Relaxed surfaces of Ta4C3N (Pm-3m)

Miller indices refer to the conventional cell with roughly a = 4.5 Å. A slab's termination, or an adsorbate's site, needn't be the most stable one. Unless it was free, the lattice is the bulk crystal's, which may come from another functional.

A (100) slab with H added as an adsorbate (12 C, 1 H, 4 N and 16 Ta atoms), relaxed in RPBE with the first 16 atoms held:
33
Lattice="4.4808 4.4808 0 -4.4808 4.4808 0 0 0 21.6212" pbc="T T F"
C -2.24 2.24 6.06
C 2.24 2.24 6.06
N 0 0 6.182
N 0 4.481 6.182
Ta 0 2.24 6.343
Ta -2.24 4.481 6.343
Ta 2.24 4.481 6.343
Ta 0 6.721 6.343
Ta 0 0 8.44
Ta -2.24 2.24 8.44
C 0 2.24 8.44
Ta 2.24 2.24 8.44
C -2.24 4.481 8.44
Ta 0 4.481 8.44
C 2.24 4.481 8.44
C 0 6.721 8.44
N 0 0 10.649
Ta 0 2.175 10.642
Ta -2.306 4.481 10.642
Ta 2.306 4.481 10.642
Ta 0 6.787 10.642
C -2.24 2.24 10.697
C 2.241 2.241 10.697
N 0 4.48 10.692
Ta 2.24 2.24 12.801
Ta -0.001 4.48 12.753
Ta 2.239 6.72 12.801
C -0.001 2.251 12.978
C -2.23 4.48 12.978
C 2.228 4.48 12.978
Ta 4.479 4.479 13.048
C -0.001 6.709 12.978
H 4.479 4.479 14.838

A (100) slab with H added as an adsorbate (12 C, 1 H, 4 N and 16 Ta atoms), relaxed in RPBE with the first 16 atoms held:
33
Lattice="4.4808 4.4808 0 -4.4808 4.4808 0 0 0 21.6212" pbc="T T F"
C 0 2.24 6.11
C -2.24 4.481 6.11
C 2.24 4.481 6.11
C 0 6.721 6.11
Ta 0 0 6.328
Ta -2.24 2.24 6.325
Ta 2.24 2.24 6.325
Ta 0 4.481 6.328
N 0 0 8.44
C -2.24 2.24 8.44
Ta 0 2.24 8.44
C 2.24 2.24 8.44
Ta -2.24 4.481 8.44
N 0 4.481 8.44
Ta 2.24 4.481 8.44
Ta 0 6.721 8.44
Ta -2.182 2.243 10.628
Ta 2.182 2.243 10.628
Ta 0 0.055 10.713
C 0 2.241 10.661
Ta 0 4.431 10.711
C -2.242 4.482 10.695
C 2.242 4.482 10.695
C 0 6.72 10.692
Ta -2.291 4.482 12.789
Ta 2.291 4.482 12.789
Ta 0 6.678 12.759
Ta 0 2.295 12.948
N 0 4.493 12.946
N 0 8.949 12.937
C -2.218 6.722 13.02
C 2.218 6.722 13.02
H 0 2.266 14.77

A (100) slab with OH added as an adsorbate (12 C, 1 H, 4 N, 1 O and 16 Ta atoms), relaxed in RPBE with the first 16 atoms held:
34
Lattice="4.4808 4.4808 0 -4.4808 4.4808 0 0 0 21.6212" pbc="T T F"
C -2.24 2.24 6.06
C 2.24 2.24 6.06
N 0 0 6.182
N 0 4.481 6.182
Ta 0 2.24 6.343
Ta -2.24 4.481 6.343
Ta 2.24 4.481 6.343
Ta 0 6.721 6.343
Ta 0 0 8.44
Ta -2.24 2.24 8.44
C 0 2.24 8.44
Ta 2.24 2.24 8.44
C -2.24 4.481 8.44
Ta 0 4.481 8.44
C 2.24 4.481 8.44
C 0 6.721 8.44
Ta 0 2.177 10.625
Ta -2.292 4.482 10.61
Ta 2.293 4.483 10.609
Ta 0 6.782 10.616
C -2.24 2.241 10.685
C 2.241 2.242 10.687
N 0 4.481 10.699
N 0 8.959 10.722
Ta 0 4.48 12.747
Ta -2.236 6.724 12.771
Ta 2.237 6.723 12.771
C -2.23 4.482 12.938
C 2.231 4.483 12.937
C 0 2.251 12.983
C 0 6.715 12.969
Ta 0.001 0.01 13.199
O 0.002 8.938 15.139
H 0.03 0.794 15.655

A (100) slab with OH added as an adsorbate (12 C, 1 H, 4 N, 1 O and 16 Ta atoms), relaxed in RPBE with the first 16 atoms held:
34
Lattice="4.4808 4.4808 0 -4.4808 4.4808 0 0 0 21.6212" pbc="T T F"
C 0 2.24 6.11
C -2.24 4.481 6.11
C 2.24 4.481 6.11
C 0 6.721 6.11
Ta 0 0 6.328
Ta -2.24 2.24 6.325
Ta 2.24 2.24 6.325
Ta 0 4.481 6.328
N 0 0 8.44
C -2.24 2.24 8.44
Ta 0 2.24 8.44
C 2.24 2.24 8.44
Ta -2.24 4.481 8.44
N 0 4.481 8.44
Ta 2.24 4.481 8.44
Ta 0 6.721 8.44
Ta -2.181 2.24 10.624
Ta 2.184 2.241 10.618
Ta 0.001 0.03 10.695
C 0.001 2.24 10.714
Ta 0.001 4.449 10.668
C -2.24 4.48 10.687
C 2.243 4.48 10.686
C 0.002 6.717 10.679
Ta -0.002 6.67 12.74
Ta -2.309 4.485 12.77
Ta 2.306 4.477 12.771
N 0.001 4.479 12.894
N 0 8.951 12.922
Ta 0.006 2.309 13.043
C -2.21 6.722 13.016
C 2.209 6.723 13.021
O 0.028 2.262 15.026
H -0.817 2.258 15.499

A (100) slab (12 C, 4 N and 16 Ta atoms), relaxed in RPBE with the first 16 atoms held:
32
Lattice="4.4808 4.4808 0 -4.4808 4.4808 0 0 0 21.6212" pbc="T T F"
C -2.24 2.24 6.06
C 2.24 2.24 6.06
N 0 0 6.182
N 0 4.481 6.182
Ta 0 2.24 6.343
Ta -2.24 4.481 6.343
Ta 2.24 4.481 6.343
Ta 0 6.721 6.343
Ta 0 0 8.44
Ta -2.24 2.24 8.44
C 0 2.24 8.44
Ta 2.24 2.24 8.44
C -2.24 4.481 8.44
Ta 0 4.481 8.44
C 2.24 4.481 8.44
C 0 6.721 8.44
Ta 0 2.238 10.648
Ta -2.24 4.482 10.646
Ta 2.241 4.483 10.646
Ta 0 6.728 10.643
N 0 0.002 10.681
C -2.241 2.242 10.688
C 2.241 2.242 10.689
N 0 4.484 10.683
Ta 0.001 0.007 12.781
Ta -2.243 2.243 12.788
Ta 2.243 2.244 12.788
Ta 0 4.481 12.781
C 0 2.245 12.995
C -2.24 4.484 12.993
C 2.241 4.484 12.992
C 0 6.725 12.99
